Relaxed point defects in Y6MoO12 (R-3)

Each is one defect in a periodic cell, named by the atoms that it adds and removes. Nearby atoms may have rearranged, and its site needn't be the most stable one. Unless it was free, the lattice is the bulk crystal's, which may come from another functional.

O in place of one Y atom (Mo4O49Y23, charge -1), loosely relaxed in r2SCAN:
76
Lattice="-4.875 -8.4437 0 4.875 -8.4437 0 0 -5.6291 12.4366" pbc="T T T"
Y 0.86 -13.378 0.226
Y -2.283 -10.908 0.204
Y 1.422 -9.483 0.231
O -1.227 -12.882 0.629
O -0.78 -9.38 0.641
O 2.067 -11.518 0.653
O 3.274 -8.178 0.985
O -3.746 -7.221 0.963
O 0.518 -1.542 1.055
O 1.566 -5.956 2.037
O -1.072 -6.85 2.097
O -0.486 -4.029 2.096
O 0.82 -13.086 2.507
O -2.042 -11.009 2.468
O 1.235 -9.638 2.5
Y -1.42 -13.094 2.925
Y -0.859 -9.158 2.943
Y 2.305 -11.589 2.95
Mo -0.009 -5.622 3.124
O -0.73 -15.118 3.254
Y 1.398 -15.091 3.322
Y -4.06 -10.614 3.318
Y 2.576 -8.024 3.271
O -2.887 -8.741 3.691
O 3.614 -9.98 3.819
O 0.547 -7.125 4.187
O -1.535 -5.234 4.168
O 1.159 -4.409 4.16
O -0.971 -12.216 5.044
O 1.657 -11.573 5.222
O -0.548 -9.536 5.268
O 1.287 -15.212 5.48
O -4.077 -10.362 5.613
O 2.864 -8.009 5.637
O -1.702 -15.027 5.856
Y -2.715 -8.677 5.962
Y 3.422 -10.246 6.067
Mo -0.023 -11.28 6.252
Y 2.447 -13.676 6.408
Y -3.41 -12.276 6.381
Y 0.642 -7.893 6.407
O -2.753 -14.498 6.745
O 4.101 -12.19 6.823
O -1.312 -7.205 6.886
O 1.192 -9.932 7.202
O -1.591 -10.969 7.294
O 0.56 -12.591 7.404
O -1.021 -18.126 8.286
O 1.599 -17.236 8.281
O -0.424 -15.303 8.485
O -3.591 -12.584 8.623
O 2.828 -13.798 8.711
O 0.776 -7.494 8.676
Y 4.076 -11.96 9.113
Y -1.46 -7.422 9.134
Y -2.509 -14.52 9.18
Mo 0.037 -16.877 9.309
Y -2.288 -10.934 9.55
Y 1.453 -9.474 9.507
Y 0.842 -13.425 9.59
O -0.778 -9.403 9.921
O -1.248 -12.887 9.993
O 2.062 -11.523 9.961
O 0.559 -18.484 10.392
O -1.617 -16.62 10.369
O 1.171 -15.741 10.445
O -0.978 -6.884 11.34
O -0.514 -21.016 11.358
O -3.222 -14.453 11.39
O 0.789 -13.15 11.832
O -1.992 -10.985 11.83
O 1.247 -9.66 11.809
Y 2.303 -11.617 12.23
Y -0.813 -9.104 12.222
Y -1.466 -13.063 12.26
Mo -4.864 -14.083 12.434

O in place of one Y atom (Mo4O49Y23, charge -3), loosely relaxed in r2SCAN:
76
Lattice="-4.875 -8.4437 0 4.875 -8.4437 0 0 -5.6291 12.4366" pbc="T T T"
Y 0.879 -13.409 0.22
Y -2.243 -10.945 0.212
Y 1.46 -9.485 0.222
O -1.211 -12.921 0.634
O 2.063 -11.535 0.635
O -0.765 -9.388 0.617
O 3.3 -8.171 0.951
O -3.729 -7.233 0.961
O 0.577 -1.549 1.024
O -1.074 -6.837 2.029
O 1.569 -5.948 2.01
O -0.494 -4.041 2.047
O 0.821 -13.115 2.492
O -1.986 -11.018 2.45
O 1.256 -9.655 2.482
Y -1.422 -13.118 2.934
Y 2.325 -11.628 2.932
Y -0.822 -9.14 2.936
Mo 0.004 -5.647 3.095
O -0.738 -15.119 3.31
Y 1.392 -15.103 3.329
Y -4.017 -10.632 3.287
Y 2.611 -8.098 3.384
O 3.681 -10.066 3.7
O -2.858 -8.741 3.658
O 0.461 -7.156 4.114
O -1.541 -5.218 4.128
O 1.169 -4.407 4.101
O -0.946 -12.181 4.991
O 1.662 -11.546 5.19
O -0.541 -9.55 5.23
O 1.336 -15.239 5.476
O 2.635 -8.304 5.506
O -4.075 -10.319 5.561
Y 3.43 -10.204 6
Y -2.654 -8.706 5.961
Mo 0.008 -11.33 6.254
Y 2.534 -13.716 6.408
Y -3.381 -12.238 6.369
Y 0.721 -8.001 6.383
O -2.039 -13.987 6.784
O 4.085 -12.181 6.835
O 1.378 -5.916 6.776
O -1.286 -7.236 6.907
O 0.578 -12.694 7.343
O -1.552 -10.942 7.28
O 1.141 -10.041 7.293
O -1.009 -18.12 8.287
O 1.633 -17.27 8.307
O -0.422 -15.328 8.549
O 2.853 -13.815 8.715
O -3.611 -12.414 8.678
O 0.829 -7.561 8.751
Y -2.576 -14.39 8.93
Y 4.052 -11.942 9.069
Y -1.422 -7.444 9.126
Mo 0.039 -16.903 9.339
Y -2.267 -10.892 9.542
Y 1.483 -9.487 9.536
Y 0.838 -13.476 9.568
O -1.241 -12.881 9.95
O 2.054 -11.557 9.972
O -0.742 -9.401 9.956
O 0.611 -18.463 10.433
O 1.229 -15.717 10.436
O -1.518 -16.742 10.464
O -0.491 -21.007 11.34
O -3.24 -14.428 11.326
O -0.976 -6.906 11.349
O 0.788 -13.167 11.816
O -1.969 -11 11.83
O 1.265 -9.687 11.833
Y -1.465 -13.088 12.206
Y 2.323 -11.659 12.228
Y -0.794 -9.113 12.236
Mo -4.83 -14.09 12.392

O in place of one Y atom (Mo4O49Y23, charge -2, atomic moments summing to 0.9 μB), loosely relaxed in r2SCAN:
76
Lattice="-4.875 -8.4437 0 4.875 -8.4437 0 0 -5.6291 12.4366" pbc="T T T"
Mo -4.865 -8.445 0.016
Y 0.872 -13.39 0.213
Y -2.258 -10.9 0.192
Y 1.428 -9.489 0.248
O -1.209 -12.885 0.614
O 2.075 -11.523 0.633
O -0.753 -9.373 0.637
O 3.308 -8.194 0.985
O -3.746 -7.215 0.973
O 0.556 -1.551 1.034
O 1.564 -5.937 2.017
O -0.5 -4.049 2.04
O -1.086 -6.828 2.052
O 0.804 -13.097 2.487
O -2.002 -10.997 2.451
O 1.248 -9.649 2.501
Y -1.436 -13.095 2.917
Y 2.326 -11.62 2.921
Y -0.833 -9.128 2.954
Mo 0.003 -5.63 3.106
O -0.758 -15.1 3.315
Y 1.374 -15.082 3.333
Y -4.026 -10.62 3.286
Y 2.597 -8.091 3.41
O 3.671 -10.069 3.726
O -2.881 -8.72 3.665
O 0.455 -7.158 4.121
O -1.55 -5.207 4.136
O 1.144 -4.387 4.118
O -1.025 -12.285 5.062
O 1.62 -11.576 5.197
O -0.586 -9.623 5.223
O 1.298 -15.201 5.489
O 2.627 -8.312 5.535
O -4.075 -10.317 5.582
Y -2.687 -8.668 5.937
Y 3.426 -10.218 6.004
Mo -0.014 -11.382 6.255
Y 2.54 -13.699 6.402
Y -3.371 -12.184 6.39
Y 0.676 -8.099 6.356
O 1.494 -5.962 6.383
O -2.135 -14.175 6.841
O 4.13 -12.183 6.839
O -1.285 -7.224 6.87
O -1.57 -10.986 7.308
O 1.114 -10.078 7.305
O 0.564 -12.722 7.355
O -0.997 -18.112 8.278
O 1.629 -17.244 8.27
O -0.384 -15.302 8.513
O 0.869 -7.512 8.625
O 2.869 -13.804 8.705
O -3.57 -12.554 8.67
Y 4.096 -11.957 9.086
Y -1.398 -7.421 9.092
Y -2.486 -14.51 9.245
Mo 0.07 -16.891 9.297
Y -2.25 -10.932 9.545
Y 1.489 -9.49 9.509
Y 0.884 -13.457 9.589
O -0.742 -9.383 9.913
O -1.191 -12.872 9.988
O 2.089 -11.539 9.964
O 0.589 -18.466 10.393
O -1.583 -16.625 10.378
O 1.222 -15.732 10.443
O -0.906 -6.866 11.306
O -0.484 -21.004 11.363
O -3.151 -14.437 11.408
O 0.823 -13.158 11.834
O -1.974 -10.977 11.814
O 1.264 -9.66 11.806
Y 2.32 -11.606 12.221
Y -0.795 -9.094 12.219
Y -1.438 -13.047 12.264

O in place of one Mo atom (Mo3O49Y24, charge +2), loosely relaxed in r2SCAN:
76
Lattice="-4.875 -8.4437 0 4.875 -8.4437 0 0 -5.6291 12.4366" pbc="T T T"
Y 0.847 -13.352 0.198
Y -2.31 -10.866 0.23
Y 1.34 -9.484 0.189
O -1.264 -12.921 0.614
O 2.028 -11.504 0.636
O -0.774 -9.359 0.701
O 3.174 -7.987 0.835
O -3.428 -6.92 1
O 0.532 -1.967 1.077
O -0.549 -4.152 2.049
O -0.982 -6.863 2.071
O 1.651 -6.027 2.105
O 0.771 -13.085 2.522
O -1.942 -10.966 2.536
O 1.302 -9.591 2.469
Y -1.439 -13.047 2.899
Y 2.29 -11.586 2.904
Y -0.789 -9.086 2.963
Mo 0.019 -5.644 3.131
Y 1.467 -15.081 3.275
Y -3.999 -10.561 3.293
Y 2.616 -8.047 3.363
O -0.738 -14.998 3.736
O 3.652 -10.038 3.728
O -2.828 -8.692 3.744
O 1.109 -4.392 4.118
O 0.532 -7.184 4.187
O -1.575 -5.325 4.157
O -1.082 -12.478 5.188
O 1.61 -11.579 5.183
O -0.498 -9.699 5.195
O 1.248 -15.277 5.617
O -4.098 -10.329 5.591
O 2.847 -8.155 5.584
Y -0.818 -14.722 6.026
Y 3.435 -10.223 5.994
Y -2.596 -8.815 6.014
Mo 0.001 -11.264 6.224
Y 2.576 -13.681 6.393
Y -3.411 -12.278 6.405
Y 0.818 -7.808 6.42
O -2.866 -14.354 6.845
O 4.103 -12.175 6.831
O -1.258 -7.231 6.842
O 0.504 -12.815 7.256
O -1.602 -10.921 7.253
O 1.07 -10.05 7.288
O -1.068 -18.101 8.238
O 1.624 -17.248 8.301
O -0.541 -15.355 8.319
O 2.823 -13.771 8.665
O -3.635 -12.45 8.693
O 0.755 -7.509 8.696
Y -2.622 -14.399 9.144
Y 4.042 -11.904 9.057
Y -1.481 -7.372 9.059
Mo -0.005 -16.912 9.313
Y 0.804 -13.421 9.523
Y -2.305 -10.835 9.497
Y 1.444 -9.458 9.529
O -1.264 -12.804 9.896
O 2.021 -11.531 9.943
O -0.8 -9.264 10.005
O 0.468 -18.547 10.337
O -1.544 -16.672 10.399
O 1.102 -15.725 10.359
O 3.529 -15.039 11.443
O -2.909 -14.671 11.393
O 4.206 -12.724 11.428
O 0.715 -13.166 11.765
O -1.958 -10.915 11.768
O 1.232 -9.662 11.768
O 4.165 -13.912 12.226
Y -1.53 -13.054 12.237
Y 2.153 -11.585 12.247
Y -0.79 -8.994 12.29

O in place of one Mo atom (Mo3O49Y24, charge -2, atomic moments summing to 1.7 μB), loosely relaxed in r2SCAN:
76
Lattice="-4.875 -8.4437 0 4.875 -8.4437 0 0 -5.6291 12.4366" pbc="T T T"
Y 0.913 -13.369 0.27
Y -2.318 -10.903 0.263
Y 1.401 -9.408 0.282
O -1.227 -12.942 0.613
O 2.071 -11.465 0.658
O -0.775 -9.355 0.692
O -3.446 -6.88 1.031
O 2.843 -7.884 1.129
O 0.594 -1.994 1.064
O -0.926 -6.924 2.114
O 1.563 -5.79 2.061
O -0.649 -4.18 2.085
O 0.753 -13.067 2.561
O -1.943 -11 2.56
O 1.237 -9.683 2.581
Y -1.43 -13.058 2.883
Y 2.286 -11.61 2.936
Y -0.816 -9.122 2.936
Mo -0.005 -5.627 3.112
Y 1.431 -15.101 3.203
Y -4.021 -10.587 3.233
Y 2.605 -8.107 3.341
O -2.851 -8.704 3.733
O -0.785 -15 3.753
O 3.657 -10.052 3.755
O 0.602 -7.159 4.197
O -1.643 -5.345 4.16
O 1.035 -4.362 4.187
O -1.076 -12.462 5.182
O 1.62 -11.569 5.218
O -0.518 -9.704 5.202
O 1.229 -15.292 5.618
O -4.082 -10.312 5.618
O 2.885 -8.172 5.647
Y -0.816 -14.724 6.009
Y 3.471 -10.23 5.999
Y -2.604 -8.781 5.99
Mo -0.006 -11.253 6.237
Y 2.558 -13.701 6.367
Y -3.415 -12.259 6.4
Y 0.849 -7.778 6.417
O -2.847 -14.324 6.819
O 4.102 -12.201 6.809
O -1.228 -7.23 6.809
O 0.496 -12.818 7.256
O -1.587 -10.934 7.282
O 1.057 -10.036 7.296
O -1.032 -18.126 8.237
O 1.633 -17.215 8.289
O -0.541 -15.354 8.312
O 2.8 -13.792 8.624
O -3.642 -12.438 8.693
O 0.793 -7.485 8.685
Y 4.02 -11.922 9.033
Y -1.455 -7.392 9.031
Y -2.589 -14.374 9.08
Mo 0.004 -16.911 9.361
Y 0.808 -13.413 9.558
Y -2.273 -10.847 9.561
Y 1.423 -9.456 9.56
O -1.259 -12.822 9.897
O 2.022 -11.527 9.906
O -0.786 -9.256 9.967
O 0.5 -18.512 10.358
O -1.557 -16.668 10.383
O 1.076 -15.717 10.384
O 4.156 -12.789 11.243
O 3.558 -15.05 11.323
O -2.913 -14.652 11.361
O 0.708 -13.141 11.758
O -1.946 -10.896 11.759
O 1.26 -9.695 11.757
O 4.378 -14.017 11.89
Y 2.244 -11.655 12.244
Y -1.565 -13.011 12.3
Y -0.745 -8.987 12.297

O in place of one Mo atom (Mo3O49Y24, charge -4), loosely relaxed in r2SCAN:
76
Lattice="-4.875 -8.4437 0 4.875 -8.4437 0 0 -5.6291 12.4366" pbc="T T T"
Y 0.736 -13.548 0.124
Y -2.266 -10.797 0.144
Y 1.584 -9.447 0.169
O -1.259 -12.814 0.66
O 1.943 -11.612 0.679
O -0.684 -9.366 0.699
O 0.333 -16.809 1.138
O 2.656 -7.843 1.14
O -3.417 -7.363 1.128
O -4.034 -9.727 1.273
O -1.002 -6.78 2.015
O 1.522 -5.647 2.039
O -0.541 -3.965 2.078
O 0.767 -13.252 2.471
O -1.991 -10.979 2.564
O 1.218 -9.776 2.639
Y -1.414 -13.036 2.846
Y 2.267 -11.69 2.874
Y -0.805 -9.087 2.867
Mo -0.003 -5.579 3.046
Y 2.603 -8.155 3.247
Y 1.411 -15.131 3.367
Y -4.01 -10.601 3.389
O 3.651 -10.091 3.738
O -0.818 -15.007 3.761
O -2.792 -8.707 3.821
O 0.564 -7.144 4.092
O -1.683 -5.3 4.115
O 0.99 -4.363 4.235
O -1.055 -12.468 5.129
O 1.587 -11.582 5.156
O -0.49 -9.684 5.186
O 1.209 -15.294 5.637
O -4.103 -10.296 5.637
O 2.856 -8.198 5.624
Y -0.873 -14.748 6.011
Y 3.42 -10.252 6.012
Y -2.562 -8.806 6.06
Mo 0.006 -11.258 6.18
Y 2.597 -13.732 6.405
Y -3.488 -12.278 6.429
Y 0.834 -7.784 6.393
O -2.904 -14.332 6.756
O 4.071 -12.21 6.784
O -1.217 -7.209 6.769
O 0.515 -12.82 7.211
O -1.625 -10.947 7.202
O 1.074 -10.059 7.252
O -1.001 -18.173 8.21
O -0.63 -15.374 8.231
O 1.674 -17.177 8.259
O 2.858 -13.821 8.673
O -3.679 -12.464 8.67
O 0.784 -7.531 8.656
Y -2.615 -14.408 9.123
Y 4.009 -11.921 9.201
Y -1.438 -7.429 9.212
Mo 0.008 -16.907 9.334
Y 0.808 -13.407 9.47
Y -2.291 -10.896 9.465
Y 1.426 -9.472 9.559
O -1.235 -12.793 9.766
O 1.93 -11.527 9.842
O -0.744 -9.46 9.848
O 0.695 -18.343 10.335
O 0.921 -15.594 10.286
O -1.52 -16.861 10.375
O -2.714 -14.669 11.243
O -0.599 -20.489 11.334
O 3.412 -15.664 11.354
O 0.741 -13.172 11.648
O -2.066 -11.054 11.744
O 1.199 -9.572 11.816
Y -1.442 -13.157 12.098
Y 2.317 -11.686 12.224
Y -0.943 -9.15 12.156

O in place of one Mo atom (Mo3O49Y24, charge -1, atomic moments summing to 2.6 μB), loosely relaxed in r2SCAN:
76
Lattice="-4.875 -8.4437 0 4.875 -8.4437 0 0 -5.6291 12.4366" pbc="T T T"
Y 0.895 -13.356 0.226
Y -2.27 -10.879 0.198
Y 1.441 -9.393 0.292
O -1.216 -12.923 0.591
O 2.048 -11.486 0.637
O -0.737 -9.364 0.7
O -3.449 -6.999 1.029
O 2.837 -7.864 1.14
O 0.51 -1.922 1.064
O -0.997 -6.85 2.085
O 1.541 -5.754 2.056
O -0.551 -4.034 2.093
O 0.785 -13.113 2.51
O -1.996 -10.995 2.514
O 1.231 -9.687 2.594
Y -1.414 -13.048 2.865
Y 2.303 -11.606 2.925
Y -0.832 -9.111 2.915
Mo 0.004 -5.613 3.118
Y 1.427 -15.095 3.306
Y 2.617 -8.108 3.326
Y -4.02 -10.614 3.351
O -2.86 -8.709 3.745
O -0.783 -14.98 3.761
O 3.665 -10.043 3.761
O -1.65 -5.294 4.13
O 0.573 -7.133 4.17
O 1.033 -4.379 4.219
O -1.078 -12.454 5.165
O 1.616 -11.568 5.203
O -0.52 -9.695 5.193
O 1.236 -15.281 5.613
O -4.079 -10.323 5.627
O 2.876 -8.163 5.637
Y -0.829 -14.718 6.028
Y 3.454 -10.218 6.014
Y -2.595 -8.79 6.011
Mo -0.004 -11.25 6.226
Y 2.568 -13.686 6.38
Y -3.414 -12.274 6.442
Y 0.855 -7.776 6.43
O -2.846 -14.331 6.848
O 4.101 -12.19 6.815
O -1.229 -7.223 6.801
O 0.498 -12.816 7.242
O -1.588 -10.936 7.275
O 1.058 -10.038 7.29
O -1.028 -18.128 8.238
O 1.635 -17.224 8.284
O -0.532 -15.357 8.316
O 2.812 -13.791 8.624
O -3.647 -12.456 8.71
O 0.781 -7.508 8.685
Y 4.023 -11.915 9.042
Y -1.454 -7.393 9.028
Y -2.603 -14.404 9.151
Mo 0.013 -16.906 9.345
Y 0.82 -13.417 9.534
Y -2.284 -10.87 9.539
Y 1.428 -9.461 9.564
O -1.242 -12.819 9.881
O 2.026 -11.526 9.925
O -0.802 -9.28 9.967
O 0.514 -18.518 10.36
O -1.548 -16.698 10.377
O 1.087 -15.726 10.383
O 3.567 -15.061 11.325
O 4.18 -12.789 11.262
O -2.915 -14.646 11.396
O 0.72 -13.158 11.738
O -1.969 -10.943 11.779
O 1.243 -9.668 11.793
O 4.376 -14.025 11.901
Y -1.516 -13.081 12.214
Y -0.808 -9.069 12.239
Y 2.237 -11.661 12.257

O in place of one Mo atom (Mo3O49Y24, charge -3, atomic moments summing to 0.9 μB), loosely relaxed in r2SCAN:
76
Lattice="-4.875 -8.4437 0 4.875 -8.4437 0 0 -5.6291 12.4366" pbc="T T T"
Y 0.737 -13.519 0.118
Y -2.245 -10.805 0.138
Y 1.596 -9.47 0.161
O -1.259 -12.81 0.669
O 1.949 -11.605 0.681
O -0.679 -9.362 0.711
O -4.566 -8.444 0.697
O 2.84 -7.856 1.127
O -3.604 -7.434 1.109
O -4.188 -9.711 1.198
O 1.51 -5.754 2.034
O -1.109 -6.789 2.061
O -0.528 -3.983 2.081
O 0.775 -13.249 2.468
O -2.04 -10.975 2.521
O 1.236 -9.725 2.598
Y -1.424 -13.041 2.851
Y 2.264 -11.672 2.875
Y -0.82 -9.098 2.878
Mo -0.019 -5.594 3.064
Y 2.588 -8.135 3.31
Y 1.444 -15.107 3.399
Y -4.026 -10.604 3.399
O 3.645 -10.071 3.731
O -0.806 -15.009 3.754
O -2.821 -8.712 3.806
O 0.539 -7.149 4.106
O -1.661 -5.28 4.144
O 1.005 -4.382 4.212
O -1.054 -12.468 5.125
O 1.584 -11.569 5.152
O -0.502 -9.688 5.182
O 1.221 -15.285 5.629
O -4.101 -10.311 5.622
O 2.852 -8.192 5.622
Y -0.863 -14.739 6.016
Y 3.417 -10.252 6.022
Y -2.563 -8.813 6.061
Mo 0.005 -11.259 6.188
Y 2.605 -13.732 6.432
Y -3.481 -12.285 6.434
Y 0.832 -7.781 6.419
O -2.893 -14.336 6.769
O 4.078 -12.206 6.797
O -1.222 -7.216 6.786
O 0.516 -12.815 7.221
O -1.623 -10.946 7.207
O 1.074 -10.054 7.253
O -1.003 -18.164 8.212
O -0.609 -15.366 8.239
O 1.667 -17.172 8.259
O 2.865 -13.815 8.691
O -3.663 -12.467 8.678
O 0.787 -7.523 8.675
Y -2.6 -14.409 9.143
Y 4.025 -11.91 9.199
Y -1.435 -7.427 9.221
Mo 0.014 -16.9 9.327
Y 0.822 -13.403 9.491
Y -2.282 -10.9 9.479
Y 1.43 -9.468 9.556
O -1.216 -12.793 9.802
O 1.942 -11.524 9.862
O -0.744 -9.454 9.865
O 0.696 -18.344 10.333
O 0.927 -15.594 10.307
O -1.518 -16.852 10.375
O -0.585 -20.489 11.344
O -2.699 -14.654 11.271
O 3.424 -15.652 11.373
O 0.777 -13.164 11.712
O -2.067 -11.061 11.768
O 1.208 -9.566 11.821
Y -1.415 -13.148 12.118
Y 2.335 -11.641 12.198
Y -0.933 -9.155 12.161

O in place of one Mo atom (Mo3O49Y24, charge +3, atomic moments summing to 2.5 μB), loosely relaxed in r2SCAN:
76
Lattice="-4.875 -8.4437 0 4.875 -8.4437 0 0 -5.6291 12.4366" pbc="T T T"
Y 1.297 -9.519 0.188
Y 0.872 -13.383 0.264
Y -2.323 -11.059 0.454
O 2.002 -11.521 0.628
O -0.898 -9.383 0.632
O -1.25 -12.976 0.68
O 3.178 -8.014 0.827
O -3.417 -7.116 1.035
O 0.421 -1.967 1.145
O -1.083 -6.815 2.056
O 1.607 -5.998 2.103
O -0.502 -4.047 2.059
O 1.266 -9.576 2.429
O 0.799 -13.124 2.515
O -1.98 -11.004 2.621
Y 2.292 -11.582 2.902
Y -0.819 -9.081 2.92
Y -1.404 -13.077 2.952
Mo 0.036 -5.616 3.171
Y 1.483 -15.069 3.342
Y -4.042 -10.556 3.4
Y 2.61 -8.082 3.362
O -0.74 -15.026 3.737
O -2.832 -8.696 3.74
O 3.611 -10.037 3.78
O 0.503 -7.162 4.166
O -1.573 -5.291 4.152
O 1.062 -4.386 4.171
O -1.067 -12.464 5.184
O 1.605 -11.588 5.207
O -0.477 -9.686 5.182
O 1.272 -15.26 5.615
O -4.11 -10.252 5.649
O 2.843 -8.136 5.588
Y -2.528 -8.781 5.948
Y -0.801 -14.727 5.984
Y 3.395 -10.199 6.02
Mo -0.002 -11.259 6.22
Y 2.575 -13.656 6.409
Y -3.439 -12.199 6.411
Y 0.83 -7.799 6.409
O -2.861 -14.291 6.748
O 4.079 -12.126 6.86
O -1.222 -7.209 6.861
O 0.482 -12.815 7.282
O -1.588 -10.909 7.266
O 1.078 -10.023 7.29
O 1.673 -17.229 8.213
O -1.117 -18.032 8.358
O -0.577 -15.399 8.355
O 2.817 -13.756 8.674
O -3.659 -12.363 8.686
O 0.83 -7.45 8.733
Y -2.611 -14.274 8.888
Y 3.988 -11.892 9.064
Y -1.373 -7.318 9.057
Mo 0.193 -16.928 9.176
Y 0.804 -13.398 9.536
Y 1.356 -9.482 9.54
Y -2.241 -10.877 9.555
O -1.306 -12.872 9.979
O 2.002 -11.521 9.963
O -0.827 -9.242 9.972
O 1.083 -15.712 10.333
O 0.479 -18.414 10.355
O -1.534 -16.677 10.648
O -2.287 -15.534 10.831
O 3.568 -15.036 11.444
O 4.285 -12.732 11.452
O 0.749 -13.174 11.797
O -2.005 -10.941 11.782
O 1.216 -9.665 11.794
O 4.172 -13.944 12.244
Y 2.172 -11.589 12.242
Y -1.38 -12.98 12.265
Y -0.842 -9.075 12.259

Y in place of one O atom (Mo4O47Y25, charge +3, atomic moments summing to 1.9 μB), loosely relaxed in r2SCAN:
76
Lattice="-4.875 -8.4437 0 4.875 -8.4437 0 0 -5.6291 12.4366" pbc="T T T"
Y -2.31 -10.813 0.16
Y 1.527 -9.384 0.311
O -1.23 -12.847 0.495
O -0.726 -9.385 0.591
O 2.205 -11.454 0.894
O 0.429 -1.921 0.989
Y -0.542 -14.84 1.26
O 3.441 -8.43 1.313
O -3.659 -7.617 1.272
O 0.265 -4.903 1.406
O -1.077 -7.018 2.13
O -2.105 -10.889 2.405
O 2.448 -6.166 2.45
O 1.177 -9.673 2.589
O 0.524 -13.433 2.669
Y -0.869 -9.115 2.847
Y 2.061 -11.663 3.084
Mo 0.182 -5.645 3.074
Y -1.602 -12.722 3.233
Y -4.089 -10.422 3.336
Y -2.958 -6.634 3.283
Y 2.518 -8.242 3.398
O 3.545 -10.223 3.793
O -2.823 -8.702 3.846
O -1.488 -5.021 3.854
O 1.133 -4.196 4.061
O 0.578 -7.145 4.165
O -0.577 -9.914 5.059
O -1.126 -12.595 5.34
O 1.564 -11.669 5.299
O 1.217 -15.131 5.444
O 3.023 -8.038 5.538
O -4.138 -10.279 5.651
Y 3.424 -10.231 6.041
Y -2.628 -8.763 6.032
Y -0.728 -14.633 6.309
Mo -0.037 -11.181 6.299
Y -3.47 -12.254 6.449
Y 0.891 -7.632 6.428
Y 2.553 -13.638 6.491
O -1.227 -7.193 6.75
O -2.809 -14.314 6.897
O 4.062 -12.155 6.923
O 1.039 -9.914 7.176
O -1.639 -10.848 7.285
O 0.473 -12.738 7.37
O -1.199 -17.973 8.238
O 1.492 -16.959 8.234
O -0.429 -15.157 8.471
O 2.748 -13.86 8.745
O -3.654 -12.533 8.71
O 0.744 -7.452 8.684
Y -1.428 -7.453 9.062
Y -2.59 -14.416 9.19
Y 4.029 -12.023 9.238
Mo -0.087 -16.893 9.271
Y 1.441 -9.409 9.42
Y -2.307 -10.98 9.538
Y 0.783 -13.313 9.593
O -0.83 -9.41 9.904
O 0.414 -18.664 10.04
O 1.966 -11.474 9.956
O -1.29 -12.843 10.082
O -1.655 -16.505 10.294
O 0.934 -16.263 10.799
O 3.616 -15.391 11.379
O -3.231 -14.478 11.452
O 4.206 -12.628 11.558
O 1.246 -9.42 11.582
O -2.282 -10.916 11.841
O 0.788 -13.132 11.864
Y 0.793 -18.169 12.111
Y 1.886 -11.329 12.187
Y -0.817 -9.148 12.188
Y -1.535 -12.997 12.359
Mo 0.023 -5.956 12.362

Y in place of one O atom (Mo4O47Y25, charge +5), loosely relaxed in r2SCAN:
76
Lattice="-4.875 -8.4437 0 4.875 -8.4437 0 0 -5.6291 12.4366" pbc="T T T"
Y -2.28 -10.831 0.152
Y 1.492 -9.373 0.315
O -1.209 -12.86 0.468
O -0.745 -9.365 0.608
O 2.226 -11.432 0.888
O 0.417 -1.819 0.977
O -3.699 -7.58 1.246
Y -0.566 -14.785 1.329
O 3.447 -8.392 1.293
O 0.291 -4.956 1.409
O -1.029 -6.973 2.157
O -2.137 -10.9 2.404
O 2.413 -6.124 2.51
O 1.171 -9.652 2.577
O 0.516 -13.413 2.713
Y -0.882 -9.124 2.854
Y 2.03 -11.622 3.081
Mo 0.178 -5.641 3.081
Y -1.586 -12.69 3.3
Y -4.1 -10.387 3.345
Y -2.953 -6.618 3.295
Y 2.531 -8.247 3.4
O 3.538 -10.226 3.782
O -2.833 -8.68 3.823
O -1.411 -5.005 3.813
O 1.052 -4.255 4.017
O 0.574 -7.134 4.118
O -0.588 -9.979 5.018
O 1.566 -11.692 5.301
O 1.22 -15.119 5.42
O -1.2 -12.613 5.389
O 3.013 -8.052 5.53
O -4.124 -10.311 5.613
Y 3.424 -10.242 6.039
Y -2.642 -8.764 6.024
Y -0.734 -14.65 6.306
Mo -0.032 -11.179 6.32
Y 0.891 -7.633 6.434
Y 2.536 -13.641 6.522
Y -3.449 -12.263 6.488
O -1.232 -7.204 6.727
O -2.815 -14.33 6.901
O 4.063 -12.165 6.918
O 1.035 -9.909 7.173
O -1.627 -10.827 7.299
O 0.467 -12.745 7.369
O -1.194 -18.005 8.248
O 1.481 -16.972 8.22
O -0.426 -15.172 8.469
O -3.646 -12.534 8.71
O 0.741 -7.468 8.673
O 2.756 -13.865 8.76
Y -1.433 -7.468 9.015
Y -2.587 -14.434 9.171
Y 4.035 -12.002 9.184
Mo -0.085 -16.905 9.27
Y 1.438 -9.409 9.432
Y -2.298 -10.986 9.542
Y 0.779 -13.327 9.59
O -0.837 -9.399 9.93
O 1.984 -11.48 9.965
O 0.423 -18.675 10.051
O -1.299 -12.863 10.097
O -1.656 -16.506 10.294
O 0.945 -16.257 10.799
O 3.704 -15.363 11.348
O -3.27 -14.496 11.442
O 4.264 -12.699 11.638
O 1.241 -9.414 11.611
O 0.782 -13.126 11.869
O -2.256 -10.915 11.856
Y 0.819 -18.17 12.104
Y 1.903 -11.336 12.156
Y -0.823 -9.179 12.182
Y -1.522 -12.987 12.339
Mo 0.015 -5.954 12.337
